Relaxed structures: Fm-3m Pt(100) on Pm-3m YPd3(100)

2 cells of Pt(100) on 1 of YPd3(100), with [010] along [010]; the film is strained by +3.8% and +3.8% in the plane and −6.4% along its normal. The learned potential PET-MAD placed the film on the substrate, for up to three pairs of terminations. DFT then relaxed up to 6 Å on each side of the interface, with the rest of the substrate held and the rest of the film rigid, and the same atoms of each slab alone.

The interface (Pd9Pt12Y3), relaxed in r2SCAN+rVV10:
24
Lattice="4.083 0 0 0 4.083 0 0 0 34.56" pbc="T T F"
Pd 2.039 0.003 6.608
Pd 4.081 2.044 6.608
Y 0.001 0.003 8.552
Pd 2.041 2.045 8.587
Pd 2.041 0 10.619
Pd 0 2.043 10.619
Y 4.082 0.001 12.632
Pd 2.041 2.042 12.618
Pd 2.041 0.001 14.658
Pd 4.082 2.042 14.658
Y 4.082 0.001 16.672
Pd 2.04 2.042 16.724
Pt 2.04 0.001 18.751
Pt 4.082 2.042 18.751
Pt 2.04 2.042 20.617
Pt 4.082 0.001 20.65
Pt 2.04 0 22.467
Pt 4.081 2.042 22.467
Pt 4.081 0 24.279
Pt 2.039 2.042 24.279
Pt 2.042 0.001 26.119
Pt 0.001 2.042 26.119
Pt 0.001 0.002 27.91
Pt 2.043 2.043 27.91

The strained slab of Fm-3m Pt(100) alone (Pt12), relaxed in r2SCAN+rVV10:
12
Lattice="4.083 0 0 0 4.083 0 0 0 22.4" pbc="T T F"
Pt 2.04 0 6.717
Pt 4.081 2.042 6.717
Pt 4.081 0 8.493
Pt 2.039 2.041 8.493
Pt 2.039 0 10.302
Pt 4.081 2.041 10.302
Pt 2.039 2.041 12.122
Pt 4.081 4.082 12.122
Pt 2.042 0 13.961
Pt 0 2.041 13.961
Pt 0.001 0.001 15.752
Pt 2.042 2.043 15.752

The interface (Pd9Pt12Y3), relaxed in r2SCAN+rVV10:
24
Lattice="4.083 0 0 0 4.083 0 0 0 34.56" pbc="T T F"
Y 0 0.004 6.663
Pd 2.039 2.042 6.903
Pd 2.04 0.001 8.749
Pd 4.082 2.042 8.748
Y 4.08 0 10.818
Pd 2.04 2.043 10.812
Pd 2.039 0.001 12.837
Pd 4.081 2.042 12.837
Y 4.08 0.001 14.856
Pd 2.039 2.042 14.87
Pd 2.038 0.001 16.883
Pd 4.08 2.042 16.883
Pt 2.038 2.042 18.749
Pt 4.079 0.001 18.758
Pt 2.038 0.001 20.59
Pt 4.079 2.042 20.59
Pt 4.079 0 22.406
Pt 2.037 2.042 22.405
Pt 2.037 0 24.221
Pt 4.079 2.042 24.221
Pt 4.081 0.001 26.061
Pt 2.04 2.042 26.061
Pt 2.04 0.002 27.852
Pt 4.082 2.043 27.852
